Relaxed surfaces of V3Ni10Al (C2/m)

Miller indices refer to the conventional cell with roughly a = 7.1 Å, b = 6.9 Å, c = 12.8 Å, beta = 98.3°. A slab's termination, or an adsorbate's site, needn't be the most stable one. Unless it was free, the lattice is the bulk crystal's, which may come from another functional.

A (001) slab with O added as an adsorbate (2 Al, 20 Ni, 1 O and 6 V atoms), relaxed in RPBE with the first 20 atoms held:
29
Lattice="5.0419 0 0 -0.1622 5.0393 0 0 0 25.6904" pbc="T T F"
Al 3.675 1.324 5.945
Ni 1.154 1.321 6.212
Ni 1.076 3.84 6.221
Ni 3.597 3.844 6.212
Ni 2.54 0.148 7.942
Ni 4.813 2.496 7.942
V 2.292 2.663 7.956
V -0.143 5.021 7.956
Ni 1.155 1.322 9.769
Ni 3.676 1.322 9.815
Ni 1.074 3.842 9.763
Ni 3.595 3.842 9.769
V 2.463 0.069 11.595
Ni 4.988 0.053 11.595
Ni 2.365 2.592 11.595
V 4.89 2.576 11.595
Ni 1.155 1.322 13.421
Ni 3.676 1.322 13.376
Ni 1.074 3.842 13.427
Ni 3.595 3.842 13.421
V 2.274 2.68 15.153
V -0.148 5.025 15.16
Ni 2.609 0.164 15.363
Ni 4.8 2.426 15.364
Ni 0.737 4.169 17.018
Ni 1.405 1.68 17.139
Ni 3.246 3.581 17.139
Al 4.014 0.995 17.374
O 2.926 2.049 18.305

A (001) slab with O added as an adsorbate (2 Al, 20 Ni, 1 O and 6 V atoms), relaxed in RPBE with the first 20 atoms held:
29
Lattice="5.0419 0 0 -0.1622 5.0393 0 0 0 25.6904" pbc="T T F"
Al 3.675 1.324 5.945
Ni 1.154 1.321 6.212
Ni 1.076 3.84 6.221
Ni 3.597 3.844 6.212
Ni 2.54 0.148 7.942
Ni 4.813 2.496 7.942
V 2.292 2.663 7.956
V -0.143 5.021 7.956
Ni 1.155 1.322 9.769
Ni 3.676 1.322 9.815
Ni 1.074 3.842 9.763
Ni 3.595 3.842 9.769
V 2.463 0.069 11.595
Ni 4.988 0.053 11.595
Ni 2.365 2.592 11.595
V 4.89 2.576 11.595
Ni 1.155 1.322 13.421
Ni 3.676 1.322 13.376
Ni 1.074 3.842 13.427
Ni 3.595 3.842 13.421
Ni 2.517 0.125 15.18
V 2.309 2.632 15.199
V 4.868 5.038 15.199
Ni 4.835 2.518 15.346
Ni 1.05 1.256 17.013
Ni 3.533 3.731 17.012
Ni 1.095 3.864 17.01
Al 3.578 1.218 17.269
O 2.419 0.026 18.089

A (001) slab (2 Al, 20 Ni and 6 V atoms), relaxed in RPBE with the first 20 atoms held:
28
Lattice="5.0419 0 0 -0.1622 5.0393 0 0 0 25.6904" pbc="T T F"
Al 3.675 1.324 5.945
Ni 1.154 1.321 6.212
Ni 1.076 3.84 6.221
Ni 3.597 3.844 6.212
Ni 2.54 0.148 7.942
Ni 4.813 2.496 7.942
V 2.292 2.663 7.956
V -0.143 5.021 7.956
Ni 1.155 1.322 9.769
Ni 3.676 1.322 9.815
Ni 1.074 3.842 9.763
Ni 3.595 3.842 9.769
V 2.463 0.069 11.595
Ni 4.988 0.053 11.595
Ni 2.365 2.592 11.595
V 4.89 2.576 11.595
Ni 1.155 1.322 13.421
Ni 3.676 1.322 13.376
Ni 1.074 3.842 13.427
Ni 3.595 3.842 13.421
Ni 2.543 0.151 15.248
Ni 4.811 2.493 15.248
V 2.291 2.664 15.238
V -0.138 5.016 15.239
Ni 1.162 1.327 16.981
Ni 1.068 3.848 16.973
Ni 3.591 3.836 16.98
Al 3.681 1.318 17.245

A (001) slab with CO added as an adsorbate (2 Al, 1 C, 20 Ni, 1 O and 6 V atoms), relaxed in RPBE with the first 20 atoms held:
30
Lattice="5.0419 0 0 -0.1622 5.0393 0 0 0 25.6904" pbc="T T F"
Al 3.675 1.324 5.945
Ni 1.154 1.321 6.212
Ni 1.076 3.84 6.221
Ni 3.597 3.844 6.212
Ni 2.54 0.148 7.942
Ni 4.813 2.496 7.942
V 2.292 2.663 7.956
V -0.143 5.021 7.956
Ni 1.155 1.322 9.769
Ni 3.676 1.322 9.815
Ni 1.074 3.842 9.763
Ni 3.595 3.842 9.769
V 2.463 0.069 11.595
Ni 4.988 0.053 11.595
Ni 2.365 2.592 11.595
V 4.89 2.576 11.595
Ni 1.155 1.322 13.421
Ni 3.676 1.322 13.376
Ni 1.074 3.842 13.427
Ni 3.595 3.842 13.421
V 2.261 2.653 15.211
V -0.113 5.03 15.212
Ni 2.598 0.105 15.274
Ni 4.755 2.539 15.275
Ni 1.156 1.323 16.934
Ni 1.074 3.843 16.956
Al 3.677 1.322 17.197
Ni 3.595 3.841 17.224
C 3.597 3.841 18.999
O 3.597 3.842 20.16

A (001) slab with CO added as an adsorbate (2 Al, 1 C, 20 Ni, 1 O and 6 V atoms), relaxed in RPBE with the first 20 atoms held:
30
Lattice="5.0419 0 0 -0.1622 5.0393 0 0 0 25.6904" pbc="T T F"
Al 3.675 1.324 5.945
Ni 1.154 1.321 6.212
Ni 1.076 3.84 6.221
Ni 3.597 3.844 6.212
Ni 2.54 0.148 7.942
Ni 4.813 2.496 7.942
V 2.292 2.663 7.956
V -0.143 5.021 7.956
Ni 1.155 1.322 9.769
Ni 3.676 1.322 9.815
Ni 1.074 3.842 9.763
Ni 3.595 3.842 9.769
V 2.463 0.069 11.595
Ni 4.988 0.053 11.595
Ni 2.365 2.592 11.595
V 4.89 2.576 11.595
Ni 1.155 1.322 13.421
Ni 3.676 1.322 13.376
Ni 1.074 3.842 13.427
Ni 3.595 3.842 13.421
Ni 2.557 0.106 15.228
V 2.28 2.626 15.197
V -0.131 5.026 15.228
Ni 4.792 2.548 15.286
Ni 1.178 1.289 16.945
Ni 1.066 3.786 17.066
Ni 3.504 3.774 17.127
Al 3.74 1.279 17.199
C 2.291 3.896 18.59
O 2.181 3.979 19.758
